Relaxed structures from a DFT study of an adlayer of atomic N on Ru(10-11)

They can include metastable forms and reference structures, such as a clean host or a free molecule. Learned potentials proposed many of the starting structures, and made any amorphous part.

A slab (NRu56), relaxed in rev-vdW-DF2 with the first 28 atoms held:
57
Lattice="9.7555 0 0 -4.8777 9.4871 0 0 0 22.5" pbc="T T F"
Ru 3.493 0 6
Ru 8.371 1.355 6
Ru 3.493 2.711 6
Ru -1.385 4.066 6
Ru 3.493 5.421 6
Ru -1.385 6.777 6
Ru 3.493 8.132 6
Ru 0.866 0 6.343
Ru 5.743 1.355 6.343
Ru 0.866 2.711 6.343
Ru 5.744 4.066 6.343
Ru 0.866 5.421 6.343
Ru 5.744 6.777 6.343
Ru 0.866 8.132 6.343
Ru 7.241 0 8.058
Ru 2.363 1.355 8.058
Ru 7.241 2.711 8.058
Ru 2.363 4.066 8.058
Ru -2.515 5.421 8.058
Ru 2.363 6.777 8.058
Ru -2.515 8.132 8.058
Ru 4.614 0 8.401
Ru -0.264 1.355 8.401
Ru 4.614 2.711 8.401
Ru -0.264 4.066 8.401
Ru 4.614 5.421 8.401
Ru -0.264 6.777 8.401
Ru 4.614 8.132 8.401
Ru 1.242 0.005 10.148
Ru 6.102 1.362 10.145
Ru 1.227 8.137 10.148
Ru 1.217 2.711 10.153
Ru 6.087 4.073 10.158
Ru 1.213 5.429 10.157
Ru 6.099 6.79 10.15
Ru 8.347 0.004 10.429
Ru 3.48 1.369 10.482
Ru 8.343 2.718 10.491
Ru 3.465 4.078 10.49
Ru -1.412 5.421 10.491
Ru 3.468 6.776 10.487
Ru -1.397 8.13 10.483
Ru 4.993 0.002 12.131
Ru 5.002 2.705 12.148
Ru 0.126 4.078 12.144
Ru 5.008 5.425 12.144
Ru 0.127 6.792 12.145
Ru 0.139 1.341 12.201
Ru 5.022 8.159 12.197
Ru 2.397 0.011 12.433
Ru 2.331 2.721 12.432
Ru 7.207 4.067 12.424
Ru 2.332 5.428 12.426
Ru -2.543 6.783 12.433
Ru 7.253 1.373 12.468
Ru 2.381 8.122 12.475
N 8.581 -0.001 13.133

A slab (NRu56), relaxed in rev-vdW-DF2 with the first 28 atoms held:
57
Lattice="9.7555 0 0 -4.8777 9.4871 0 0 0 22.5" pbc="T T F"
Ru 3.493 0 6
Ru 8.371 1.355 6
Ru 3.493 2.711 6
Ru -1.385 4.066 6
Ru 3.493 5.421 6
Ru -1.385 6.777 6
Ru 3.493 8.132 6
Ru 0.866 0 6.343
Ru 5.743 1.355 6.343
Ru 0.866 2.711 6.343
Ru 5.744 4.066 6.343
Ru 0.866 5.421 6.343
Ru 5.744 6.777 6.343
Ru 0.866 8.132 6.343
Ru 7.241 0 8.058
Ru 2.363 1.355 8.058
Ru 7.241 2.711 8.058
Ru 2.363 4.066 8.058
Ru -2.515 5.421 8.058
Ru 2.363 6.777 8.058
Ru -2.515 8.132 8.058
Ru 4.614 0 8.401
Ru -0.264 1.355 8.401
Ru 4.614 2.711 8.401
Ru -0.264 4.066 8.401
Ru 4.614 5.421 8.401
Ru -0.264 6.777 8.401
Ru 4.614 8.132 8.401
Ru 6.103 4.071 10.148
Ru 6.101 6.777 10.15
Ru 1.228 0.008 10.154
Ru 6.102 1.373 10.15
Ru 1.235 2.706 10.159
Ru 1.233 5.44 10.162
Ru 1.228 8.137 10.15
Ru 8.347 0.002 10.488
Ru 3.487 1.341 10.457
Ru -1.383 2.714 10.485
Ru 3.472 4.071 10.467
Ru -1.389 5.428 10.486
Ru 3.484 6.797 10.456
Ru -1.406 8.141 10.486
Ru 5.019 0.022 12.139
Ru 0.114 1.308 12.141
Ru 4.985 2.715 12.136
Ru 4.996 5.43 12.139
Ru 0.107 6.835 12.144
Ru 5.017 8.124 12.135
Ru 0.109 4.074 12.215
Ru 2.347 0.004 12.433
Ru 7.227 1.379 12.424
Ru 7.219 4.069 12.409
Ru -2.532 6.767 12.425
Ru 2.343 8.134 12.426
Ru 2.349 2.67 12.533
Ru 2.357 5.475 12.537
N 1.535 4.077 13.56

A slab (N4Ru56), relaxed in rev-vdW-DF2 with the first 28 atoms held:
60
Lattice="9.7555 0 0 -4.8777 9.4871 0 0 0 22.5" pbc="T T F"
Ru 3.493 0 6
Ru 8.371 1.355 6
Ru 3.493 2.711 6
Ru -1.385 4.066 6
Ru 3.493 5.421 6
Ru -1.385 6.777 6
Ru 3.493 8.132 6
Ru 0.866 0 6.343
Ru 5.743 1.355 6.343
Ru 0.866 2.711 6.343
Ru 5.744 4.066 6.343
Ru 0.866 5.421 6.343
Ru 5.744 6.777 6.343
Ru 0.866 8.132 6.343
Ru 7.241 0 8.058
Ru 2.363 1.355 8.058
Ru 7.241 2.711 8.058
Ru 2.363 4.066 8.058
Ru -2.515 5.421 8.058
Ru 2.363 6.777 8.058
Ru -2.515 8.132 8.058
Ru 4.614 0 8.401
Ru -0.264 1.355 8.401
Ru 4.614 2.711 8.401
Ru -0.264 4.066 8.401
Ru 4.614 5.421 8.401
Ru -0.264 6.777 8.401
Ru 4.614 8.132 8.401
Ru 1.221 0.009 10.147
Ru 6.092 1.366 10.131
Ru 1.215 2.707 10.131
Ru 6.097 4.06 10.148
Ru 1.222 5.434 10.153
Ru 6.096 6.779 10.152
Ru 1.219 8.125 10.154
Ru 8.338 0.004 10.434
Ru 3.458 4.068 10.434
Ru -1.418 5.428 10.439
Ru -1.418 8.13 10.442
Ru 3.464 1.358 10.472
Ru 8.344 2.716 10.479
Ru 3.475 6.78 10.476
Ru 0.09 1.349 12.201
Ru 4.973 2.723 12.194
Ru 0.106 4.095 12.19
Ru 4.987 5.413 12.178
Ru 0.133 6.778 12.224
Ru 4.982 8.145 12.174
Ru 0.101 9.467 12.191
Ru 2.393 0.044 12.454
Ru 7.209 1.357 12.453
Ru 2.336 2.713 12.455
Ru 7.274 4.03 12.457
Ru 2.405 5.444 12.464
Ru -2.456 6.782 12.509
Ru 2.406 8.116 12.467
N 8.583 0.008 13.156
N 3.706 4.061 13.151
N -1.183 5.266 13.208
N -1.191 8.288 13.206

A slab (N4Ru56), relaxed in rev-vdW-DF2 with the first 28 atoms held:
60
Lattice="9.7555 0 0 -4.8777 9.4871 0 0 0 22.5" pbc="T T F"
Ru 3.493 0 6
Ru 8.371 1.355 6
Ru 3.493 2.711 6
Ru -1.385 4.066 6
Ru 3.493 5.421 6
Ru -1.385 6.777 6
Ru 3.493 8.132 6
Ru 0.866 0 6.343
Ru 5.743 1.355 6.343
Ru 0.866 2.711 6.343
Ru 5.744 4.066 6.343
Ru 0.866 5.421 6.343
Ru 5.744 6.777 6.343
Ru 0.866 8.132 6.343
Ru 7.241 0 8.058
Ru 2.363 1.355 8.058
Ru 7.241 2.711 8.058
Ru 2.363 4.066 8.058
Ru -2.515 5.421 8.058
Ru 2.363 6.777 8.058
Ru -2.515 8.132 8.058
Ru 4.614 0 8.401
Ru -0.264 1.355 8.401
Ru 4.614 2.711 8.401
Ru -0.264 4.066 8.401
Ru 4.614 5.421 8.401
Ru -0.264 6.777 8.401
Ru 4.614 8.132 8.401
Ru 1.223 0.01 10.139
Ru 1.207 5.431 10.137
Ru 6.102 6.771 10.141
Ru 1.229 8.132 10.149
Ru 6.106 1.36 10.157
Ru 1.213 2.704 10.154
Ru 6.109 4.08 10.152
Ru 3.472 4.061 10.436
Ru -1.4 5.446 10.444
Ru -1.413 8.129 10.436
Ru 3.478 9.473 10.415
Ru 3.485 1.363 10.487
Ru 8.352 2.713 10.463
Ru 3.464 6.776 10.476
Ru 0.083 4.071 12.109
Ru 0.107 1.353 12.187
Ru 4.99 2.725 12.248
Ru 4.951 5.432 12.195
Ru 0.112 6.791 12.187
Ru 4.996 8.143 12.174
Ru 0.076 9.42 12.178
Ru 2.34 5.449 12.446
Ru 2.393 0.032 12.453
Ru 2.382 2.703 12.459
Ru 7.246 4.099 12.509
Ru -2.516 6.756 12.461
Ru 2.408 8.116 12.459
Ru 7.258 1.343 12.605
N 3.615 4.117 13.172
N -1.213 8.13 13.174
N 3.736 9.449 13.157
N 6.435 2.737 13.603

A slab (N4Ru56), relaxed in rev-vdW-DF2 with the first 28 atoms held:
60
Lattice="9.7555 0 0 -4.8777 9.4871 0 0 0 22.5" pbc="T T F"
Ru 3.493 0 6
Ru 8.371 1.355 6
Ru 3.493 2.711 6
Ru -1.385 4.066 6
Ru 3.493 5.421 6
Ru -1.385 6.777 6
Ru 3.493 8.132 6
Ru 0.866 0 6.343
Ru 5.743 1.355 6.343
Ru 0.866 2.711 6.343
Ru 5.744 4.066 6.343
Ru 0.866 5.421 6.343
Ru 5.744 6.777 6.343
Ru 0.866 8.132 6.343
Ru 7.241 0 8.058
Ru 2.363 1.355 8.058
Ru 7.241 2.711 8.058
Ru 2.363 4.066 8.058
Ru -2.515 5.421 8.058
Ru 2.363 6.777 8.058
Ru -2.515 8.132 8.058
Ru 4.614 0 8.401
Ru -0.264 1.355 8.401
Ru 4.614 2.711 8.401
Ru -0.264 4.066 8.401
Ru 4.614 5.421 8.401
Ru -0.264 6.777 8.401
Ru 4.614 8.132 8.401
Ru 1.218 0.005 10.137
Ru 6.091 1.354 10.144
Ru 1.218 2.714 10.14
Ru 1.223 5.415 10.139
Ru 1.218 8.139 10.131
Ru 6.102 4.072 10.161
Ru 6.11 6.777 10.159
Ru 8.346 2.696 10.418
Ru 3.479 6.782 10.429
Ru -1.411 8.15 10.413
Ru 8.342 0.009 10.476
Ru 3.464 1.356 10.481
Ru 3.481 4.069 10.48
Ru -1.399 5.415 10.475
Ru 4.959 2.666 12.116
Ru 4.988 0.01 12.197
Ru 0.126 1.367 12.192
Ru 0.119 4.057 12.189
Ru 4.967 5.427 12.237
Ru 0.1 6.794 12.169
Ru 4.935 8.145 12.185
Ru 2.368 2.711 12.407
Ru 2.368 5.421 12.447
Ru 2.371 8.173 12.435
Ru -2.544 9.48 12.449
Ru 7.245 1.352 12.457
Ru 7.278 4.062 12.607
Ru -2.451 6.779 12.609
N -1.167 2.682 13.16
N 3.636 6.844 13.171
N -1.129 8.148 13.153
N 6.382 5.423 13.598

A slab (N4Ru56), relaxed in rev-vdW-DF2 with the first 28 atoms held:
60
Lattice="9.7555 0 0 -4.8777 9.4871 0 0 0 22.5" pbc="T T F"
Ru 3.493 0 6
Ru 8.371 1.355 6
Ru 3.493 2.711 6
Ru -1.385 4.066 6
Ru 3.493 5.421 6
Ru -1.385 6.777 6
Ru 3.493 8.132 6
Ru 0.866 0 6.343
Ru 5.743 1.355 6.343
Ru 0.866 2.711 6.343
Ru 5.744 4.066 6.343
Ru 0.866 5.421 6.343
Ru 5.744 6.777 6.343
Ru 0.866 8.132 6.343
Ru 7.241 0 8.058
Ru 2.363 1.355 8.058
Ru 7.241 2.711 8.058
Ru 2.363 4.066 8.058
Ru -2.515 5.421 8.058
Ru 2.363 6.777 8.058
Ru -2.515 8.132 8.058
Ru 4.614 0 8.401
Ru -0.264 1.355 8.401
Ru 4.614 2.711 8.401
Ru -0.264 4.066 8.401
Ru 4.614 5.421 8.401
Ru -0.264 6.777 8.401
Ru 4.614 8.132 8.401
Ru 1.222 0.012 10.129
Ru 6.1 1.358 10.14
Ru 1.216 2.713 10.124
Ru 1.221 5.425 10.142
Ru 6.094 4.069 10.166
Ru 6.108 6.78 10.151
Ru 1.228 8.127 10.153
Ru -1.417 5.439 10.421
Ru -1.416 8.12 10.444
Ru 3.473 9.485 10.414
Ru 3.486 1.353 10.47
Ru 8.343 2.717 10.475
Ru 3.477 4.073 10.478
Ru 3.477 6.785 10.473
Ru 4.965 5.479 12.119
Ru 0.093 1.351 12.194
Ru 4.931 2.713 12.184
Ru 0.113 4.086 12.191
Ru 0.171 6.765 12.209
Ru 4.997 8.142 12.164
Ru 0.08 9.401 12.188
Ru 2.382 0.051 12.446
Ru 2.303 2.712 12.403
Ru 2.381 5.423 12.415
Ru -2.42 6.79 12.52
Ru 2.413 8.113 12.465
Ru 7.24 1.33 12.593
Ru 7.265 4.062 12.607
N -1.143 5.311 13.206
N -1.227 8.312 13.238
N 3.739 9.483 13.161
N 6.287 2.701 13.555

A slab (N7Ru56), relaxed in rev-vdW-DF2 with the first 28 atoms held:
63
Lattice="9.7555 0 0 -4.8777 9.4871 0 0 0 22.5" pbc="T T F"
Ru 3.493 0 6
Ru 8.371 1.355 6
Ru 3.493 2.711 6
Ru -1.385 4.066 6
Ru 3.493 5.421 6
Ru -1.385 6.777 6
Ru 3.493 8.132 6
Ru 0.866 0 6.343
Ru 5.743 1.355 6.343
Ru 0.866 2.711 6.343
Ru 5.744 4.066 6.343
Ru 0.866 5.421 6.343
Ru 5.744 6.777 6.343
Ru 0.866 8.132 6.343
Ru 7.241 0 8.058
Ru 2.363 1.355 8.058
Ru 7.241 2.711 8.058
Ru 2.363 4.066 8.058
Ru -2.515 5.421 8.058
Ru 2.363 6.777 8.058
Ru -2.515 8.132 8.058
Ru 4.614 0 8.401
Ru -0.264 1.355 8.401
Ru 4.614 2.711 8.401
Ru -0.264 4.066 8.401
Ru 4.614 5.421 8.401
Ru -0.264 6.777 8.401
Ru 4.614 8.132 8.401
Ru 1.219 0.004 10.137
Ru 6.106 1.361 10.133
Ru 1.229 2.711 10.13
Ru 6.096 4.063 10.138
Ru 6.099 6.779 10.146
Ru 1.226 5.425 10.152
Ru 1.227 8.132 10.153
Ru 8.362 0.012 10.39
Ru 3.484 4.062 10.393
Ru -1.411 5.446 10.415
Ru -1.406 8.114 10.42
Ru 3.486 1.352 10.456
Ru -1.388 2.717 10.46
Ru 3.479 6.774 10.462
Ru 0.059 1.381 12.204
Ru 4.953 2.694 12.196
Ru 0.025 4.109 12.17
Ru 4.954 5.453 12.176
Ru 0.09 6.779 12.238
Ru 4.949 8.103 12.168
Ru 0.024 9.453 12.175
Ru -2.47 6.78 12.486
Ru 2.371 0.04 12.564
Ru 7.244 1.332 12.556
Ru 2.382 2.743 12.557
Ru 7.249 4.034 12.572
Ru 2.385 5.457 12.562
Ru 2.386 8.107 12.568
N 3.699 4.123 13.136
N 3.702 9.438 13.134
N -1.181 5.272 13.233
N -1.195 8.286 13.232
N 1.469 1.407 13.563
N 6.35 2.674 13.578
N 1.529 6.783 13.63

A slab (N7Ru56), relaxed in rev-vdW-DF2 with the first 28 atoms held:
63
Lattice="9.7555 0 0 -4.8777 9.4871 0 0 0 22.5" pbc="T T F"
Ru 3.493 0 6
Ru 8.371 1.355 6
Ru 3.493 2.711 6
Ru -1.385 4.066 6
Ru 3.493 5.421 6
Ru -1.385 6.777 6
Ru 3.493 8.132 6
Ru 0.866 0 6.343
Ru 5.743 1.355 6.343
Ru 0.866 2.711 6.343
Ru 5.744 4.066 6.343
Ru 0.866 5.421 6.343
Ru 5.744 6.777 6.343
Ru 0.866 8.132 6.343
Ru 7.241 0 8.058
Ru 2.363 1.355 8.058
Ru 7.241 2.711 8.058
Ru 2.363 4.066 8.058
Ru -2.515 5.421 8.058
Ru 2.363 6.777 8.058
Ru -2.515 8.132 8.058
Ru 4.614 0 8.401
Ru -0.264 1.355 8.401
Ru 4.614 2.711 8.401
Ru -0.264 4.066 8.401
Ru 4.614 5.421 8.401
Ru -0.264 6.777 8.401
Ru 4.614 8.132 8.401
Ru 6.099 1.358 10.147
Ru 6.096 4.07 10.137
Ru 1.227 5.426 10.133
Ru 6.106 6.777 10.13
Ru 1.218 8.129 10.138
Ru 1.226 0.004 10.152
Ru 1.227 2.71 10.153
Ru 8.345 0.025 10.415
Ru 8.35 2.693 10.42
Ru 3.483 4.078 10.39
Ru -1.394 8.128 10.393
Ru 3.479 1.353 10.462
Ru -1.392 5.418 10.457
Ru 3.49 6.783 10.46
Ru 4.954 0.032 12.176
Ru 0.093 1.358 12.236
Ru 4.948 2.682 12.167
Ru 0.025 4.031 12.175
Ru 4.935 5.447 12.204
Ru 0.075 6.76 12.196
Ru 4.903 8.175 12.17
Ru 7.287 1.359 12.486
Ru 2.385 0.036 12.562
Ru 2.386 2.685 12.568
Ru 7.25 4.106 12.564
Ru 2.366 5.398 12.557
Ru -2.495 6.808 12.557
Ru 2.371 8.1 12.572
N 3.703 4.017 13.133
N -1.179 8.188 13.136
N -1.197 2.865 13.232
N 3.697 9.338 13.232
N 1.53 1.361 13.631
N 6.346 5.472 13.562
N 1.473 6.74 13.578

A slab (N7Ru56), relaxed in rev-vdW-DF2 with the first 28 atoms held:
63
Lattice="9.7555 0 0 -4.8777 9.4871 0 0 0 22.5" pbc="T T F"
Ru 3.493 0 6
Ru 8.371 1.355 6
Ru 3.493 2.711 6
Ru -1.385 4.066 6
Ru 3.493 5.421 6
Ru -1.385 6.777 6
Ru 3.493 8.132 6
Ru 0.866 0 6.343
Ru 5.743 1.355 6.343
Ru 0.866 2.711 6.343
Ru 5.744 4.066 6.343
Ru 0.866 5.421 6.343
Ru 5.744 6.777 6.343
Ru 0.866 8.132 6.343
Ru 7.241 0 8.058
Ru 2.363 1.355 8.058
Ru 7.241 2.711 8.058
Ru 2.363 4.066 8.058
Ru -2.515 5.421 8.058
Ru 2.363 6.777 8.058
Ru -2.515 8.132 8.058
Ru 4.614 0 8.401
Ru -0.264 1.355 8.401
Ru 4.614 2.711 8.401
Ru -0.264 4.066 8.401
Ru 4.614 5.421 8.401
Ru -0.264 6.777 8.401
Ru 4.614 8.132 8.401
Ru 6.084 1.365 10.109
Ru 1.216 2.704 10.13
Ru 1.23 8.143 10.149
Ru 6.08 4.073 10.151
Ru 1.237 5.412 10.154
Ru 6.108 6.78 10.152
Ru -3.66 9.477 10.178
Ru 8.341 0.03 10.388
Ru 3.46 4.053 10.379
Ru -1.413 5.435 10.447
Ru -1.402 8.112 10.425
Ru 3.474 1.356 10.455
Ru -1.397 2.722 10.464
Ru 3.468 6.78 10.478
Ru 4.95 0.007 12.177
Ru 0.054 1.375 12.229
Ru 4.977 2.708 12.171
Ru 0.053 4.12 12.179
Ru 4.994 5.395 12.227
Ru 0.207 6.777 12.167
Ru 4.96 8.144 12.258
Ru 7.197 1.356 12.414
Ru 7.276 3.977 12.435
Ru 2.419 0.085 12.583
Ru 2.347 2.749 12.557
Ru 2.418 5.445 12.588
Ru -2.331 6.794 12.6
Ru 2.4 8.115 12.59
N 3.728 4.042 13.143
N 8.541 0.01 13.153
N -1.142 8.344 13.239
N -1.22 5.171 13.266
N 5.667 6.768 13.382
N 1.475 1.405 13.592
N 1.544 6.779 13.649

A slab (N8Ru56), relaxed in rev-vdW-DF2 with the first 28 atoms held:
64
Lattice="9.7555 0 0 -4.8777 9.4871 0 0 0 22.5" pbc="T T F"
Ru 3.493 0 6
Ru 8.371 1.355 6
Ru 3.493 2.711 6
Ru -1.385 4.066 6
Ru 3.493 5.421 6
Ru -1.385 6.777 6
Ru 3.493 8.132 6
Ru 0.866 0 6.343
Ru 5.743 1.355 6.343
Ru 0.866 2.711 6.343
Ru 5.744 4.066 6.343
Ru 0.866 5.421 6.343
Ru 5.744 6.777 6.343
Ru 0.866 8.132 6.343
Ru 7.241 0 8.058
Ru 2.363 1.355 8.058
Ru 7.241 2.711 8.058
Ru 2.363 4.066 8.058
Ru -2.515 5.421 8.058
Ru 2.363 6.777 8.058
Ru -2.515 8.132 8.058
Ru 4.614 0 8.401
Ru -0.264 1.355 8.401
Ru 4.614 2.711 8.401
Ru -0.264 4.066 8.401
Ru 4.614 5.421 8.401
Ru -0.264 6.777 8.401
Ru 4.614 8.132 8.401
Ru 6.093 1.366 10.123
Ru 1.219 2.703 10.123
Ru 1.231 5.413 10.145
Ru 1.229 8.143 10.147
Ru 6.085 4.079 10.167
Ru 6.106 6.78 10.15
Ru -3.667 9.475 10.168
Ru 8.341 0.018 10.37
Ru 3.462 4.053 10.373
Ru -1.413 5.446 10.423
Ru -1.407 8.11 10.429
Ru 3.486 1.348 10.455
Ru -1.393 2.721 10.457
Ru 3.464 6.776 10.474
Ru 0.06 1.377 12.201
Ru 4.949 2.701 12.195
Ru 0.047 4.115 12.164
Ru 4.971 5.417 12.242
Ru 0.193 6.778 12.157
Ru 4.966 8.137 12.243
Ru 0.046 9.445 12.172
Ru 7.222 1.333 12.54
Ru 2.357 2.741 12.543
Ru 2.409 0.087 12.578
Ru 7.29 3.99 12.582
Ru 2.395 5.462 12.566
Ru -2.34 6.781 12.593
Ru 2.394 8.095 12.573
N 3.676 4.093 13.135
N 3.677 9.468 13.122
N -1.154 5.216 13.259
N -1.168 8.344 13.259
N 5.666 6.778 13.389
N 1.46 1.414 13.578
N 6.344 2.666 13.585
N 1.528 6.779 13.65

A slab (N8Ru56), relaxed in rev-vdW-DF2 with the first 28 atoms held:
64
Lattice="9.7555 0 0 -4.8777 9.4871 0 0 0 22.5" pbc="T T F"
Ru 3.493 0 6
Ru 8.371 1.355 6
Ru 3.493 2.711 6
Ru -1.385 4.066 6
Ru 3.493 5.421 6
Ru -1.385 6.777 6
Ru 3.493 8.132 6
Ru 0.866 0 6.343
Ru 5.743 1.355 6.343
Ru 0.866 2.711 6.343
Ru 5.744 4.066 6.343
Ru 0.866 5.421 6.343
Ru 5.744 6.777 6.343
Ru 0.866 8.132 6.343
Ru 7.241 0 8.058
Ru 2.363 1.355 8.058
Ru 7.241 2.711 8.058
Ru 2.363 4.066 8.058
Ru -2.515 5.421 8.058
Ru 2.363 6.777 8.058
Ru -2.515 8.132 8.058
Ru 4.614 0 8.401
Ru -0.264 1.355 8.401
Ru 4.614 2.711 8.401
Ru -0.264 4.066 8.401
Ru 4.614 5.421 8.401
Ru -0.264 6.777 8.401
Ru 4.614 8.132 8.401
Ru 6.093 1.366 10.123
Ru 1.219 2.703 10.123
Ru 1.23 5.413 10.144
Ru 6.105 6.779 10.149
Ru 1.229 8.143 10.146
Ru 6.085 4.079 10.167
Ru -3.668 9.474 10.167
Ru 8.341 0.018 10.369
Ru 3.462 4.052 10.372
Ru -1.414 5.446 10.423
Ru -1.408 8.109 10.428
Ru 3.485 1.347 10.455
Ru -1.394 2.721 10.457
Ru 3.464 6.776 10.473
Ru 0.058 1.376 12.2
Ru 4.947 2.701 12.194
Ru 0.047 4.114 12.165
Ru 4.971 5.417 12.241
Ru 0.192 6.778 12.156
Ru 4.965 8.136 12.243
Ru 0.045 9.445 12.172
Ru 7.219 1.334 12.539
Ru 2.355 2.741 12.543
Ru 2.408 0.086 12.577
Ru 7.289 3.991 12.582
Ru 2.395 5.462 12.566
Ru -2.34 6.783 12.591
Ru 2.392 8.096 12.572
N 3.676 4.092 13.134
N 3.676 9.469 13.12
N -1.152 5.217 13.257
N -1.167 8.344 13.259
N 5.666 6.779 13.388
N 1.459 1.414 13.576
N 6.343 2.667 13.585
N 1.527 6.779 13.649

A slab (N8Ru56), relaxed in rev-vdW-DF2 with the first 28 atoms held:
64
Lattice="9.7555 0 0 -4.8777 9.4871 0 0 0 22.5" pbc="T T F"
Ru 3.493 0 6
Ru 8.371 1.355 6
Ru 3.493 2.711 6
Ru -1.385 4.066 6
Ru 3.493 5.421 6
Ru -1.385 6.777 6
Ru 3.493 8.132 6
Ru 0.866 0 6.343
Ru 5.743 1.355 6.343
Ru 0.866 2.711 6.343
Ru 5.744 4.066 6.343
Ru 0.866 5.421 6.343
Ru 5.744 6.777 6.343
Ru 0.866 8.132 6.343
Ru 7.241 0 8.058
Ru 2.363 1.355 8.058
Ru 7.241 2.711 8.058
Ru 2.363 4.066 8.058
Ru -2.515 5.421 8.058
Ru 2.363 6.777 8.058
Ru -2.515 8.132 8.058
Ru 4.614 0 8.401
Ru -0.264 1.355 8.401
Ru 4.614 2.711 8.401
Ru -0.264 4.066 8.401
Ru 4.614 5.421 8.401
Ru -0.264 6.777 8.401
Ru 4.614 8.132 8.401
Ru 6.102 1.355 10.138
Ru 1.214 5.434 10.12
Ru 6.088 6.771 10.118
Ru 1.219 2.708 10.15
Ru 6.075 4.074 10.167
Ru 1.225 8.151 10.167
Ru -3.642 9.468 10.167
Ru 8.338 0.028 10.412
Ru 3.434 4.071 10.363
Ru -1.417 8.101 10.388
Ru 3.469 1.358 10.467
Ru 8.337 2.705 10.451
Ru -1.411 5.424 10.467
Ru 3.466 6.774 10.473
Ru 0.196 1.364 12.175
Ru 4.969 2.731 12.214
Ru 0.067 4.028 12.172
Ru 4.971 5.426 12.245
Ru 0.121 6.765 12.183
Ru 4.982 0.012 12.252
Ru 4.97 8.135 12.266
Ru 7.309 4.11 12.438
Ru 2.333 5.408 12.536
Ru -2.439 6.799 12.486
Ru 2.43 0.061 12.582
Ru 7.409 1.35 12.595
Ru 2.406 2.688 12.59
Ru 2.417 8.065 12.593
N 3.695 4.066 13.129
N -1.146 8.191 13.153
N 3.707 9.319 13.243
N -1.185 2.938 13.268
N 5.669 1.392 13.397
N 5.667 6.743 13.447
N 1.489 6.744 13.618
N 1.537 1.355 13.658

A slab (N9Ru56), relaxed in rev-vdW-DF2 with the first 28 atoms held:
65
Lattice="9.7555 0 0 -4.8777 9.4871 0 0 0 22.5" pbc="T T F"
Ru 3.493 0 6
Ru 8.371 1.355 6
Ru 3.493 2.711 6
Ru -1.385 4.066 6
Ru 3.493 5.421 6
Ru -1.385 6.777 6
Ru 3.493 8.132 6
Ru 0.866 0 6.343
Ru 5.743 1.355 6.343
Ru 0.866 2.711 6.343
Ru 5.744 4.066 6.343
Ru 0.866 5.421 6.343
Ru 5.744 6.777 6.343
Ru 0.866 8.132 6.343
Ru 7.241 0 8.058
Ru 2.363 1.355 8.058
Ru 7.241 2.711 8.058
Ru 2.363 4.066 8.058
Ru -2.515 5.421 8.058
Ru 2.363 6.777 8.058
Ru -2.515 8.132 8.058
Ru 4.614 0 8.401
Ru -0.264 1.355 8.401
Ru 4.614 2.711 8.401
Ru -0.264 4.066 8.401
Ru 4.614 5.421 8.401
Ru -0.264 6.777 8.401
Ru 4.614 8.132 8.401
Ru 6.1 1.365 10.105
Ru 1.219 2.701 10.131
Ru 1.228 5.419 10.143
Ru 6.106 6.781 10.134
Ru 1.241 8.146 10.138
Ru 6.081 4.08 10.169
Ru -3.651 9.473 10.159
Ru 8.351 0.024 10.365
Ru 3.491 1.328 10.435
Ru 3.452 4.056 10.395
Ru -1.425 5.437 10.414
Ru -1.398 8.098 10.421
Ru -1.394 2.727 10.461
Ru 3.476 6.793 10.457
Ru 0.193 6.792 12.136
Ru 0.081 1.355 12.191
Ru 4.906 2.691 12.191
Ru 4.971 8.148 12.217
Ru 0.056 9.44 12.16
Ru 0.085 4.111 12.257
Ru 4.95 5.454 12.266
Ru 7.231 1.323 12.525
Ru 2.425 0.111 12.571
Ru 7.289 3.987 12.565
Ru -2.348 6.789 12.576
Ru 2.411 8.063 12.571
Ru 2.315 2.769 12.651
Ru 2.358 5.405 12.706
N 3.66 9.458 13.119
N 3.851 4.103 13.162
N -1.152 8.354 13.242
N -1.278 5.248 13.276
N 5.675 6.823 13.398
N 6.334 2.643 13.548
N 1.426 1.307 13.619
N 1.284 4.055 13.739
N 1.466 6.866 13.667

A slab (N9Ru56), relaxed in rev-vdW-DF2 with the first 28 atoms held:
65
Lattice="9.7555 0 0 -4.8777 9.4871 0 0 0 22.5" pbc="T T F"
Ru 3.493 0 6
Ru 8.371 1.355 6
Ru 3.493 2.711 6
Ru -1.385 4.066 6
Ru 3.493 5.421 6
Ru -1.385 6.777 6
Ru 3.493 8.132 6
Ru 0.866 0 6.343
Ru 5.743 1.355 6.343
Ru 0.866 2.711 6.343
Ru 5.744 4.066 6.343
Ru 0.866 5.421 6.343
Ru 5.744 6.777 6.343
Ru 0.866 8.132 6.343
Ru 7.241 0 8.058
Ru 2.363 1.355 8.058
Ru 7.241 2.711 8.058
Ru 2.363 4.066 8.058
Ru -2.515 5.421 8.058
Ru 2.363 6.777 8.058
Ru -2.515 8.132 8.058
Ru 4.614 0 8.401
Ru -0.264 1.355 8.401
Ru 4.614 2.711 8.401
Ru -0.264 4.066 8.401
Ru 4.614 5.421 8.401
Ru -0.264 6.777 8.401
Ru 4.614 8.132 8.401
Ru 6.087 1.361 10.127
Ru 1.219 2.703 10.138
Ru 1.22 5.432 10.137
Ru 6.092 6.776 10.131
Ru 6.072 4.067 10.159
Ru 1.229 8.156 10.167
Ru -3.646 9.465 10.162
Ru 8.338 0.043 10.406
Ru 8.335 2.717 10.442
Ru 3.437 4.065 10.363
Ru -1.422 5.419 10.445
Ru -1.415 8.089 10.408
Ru 3.46 1.353 10.461
Ru 3.461 6.78 10.466
Ru 0.14 1.38 12.195
Ru 4.976 2.711 12.211
Ru 0.065 4.072 12.212
Ru 4.975 5.418 12.222
Ru 0.154 6.765 12.181
Ru 4.962 8.153 12.246
Ru 0.085 9.472 12.247
Ru 7.342 4.065 12.472
Ru 2.416 0.077 12.584
Ru 7.352 1.354 12.569
Ru 2.386 2.714 12.563
Ru 2.384 5.427 12.559
Ru -2.386 6.786 12.573
Ru 2.418 8.065 12.587
N 3.705 4.071 13.13
N -1.183 8.302 13.236
N 3.703 9.328 13.232
N -1.133 2.744 13.272
N -1.139 5.383 13.273
N 5.629 1.375 13.412
N 5.638 6.766 13.399
N 1.541 1.385 13.641
N 1.54 6.753 13.642
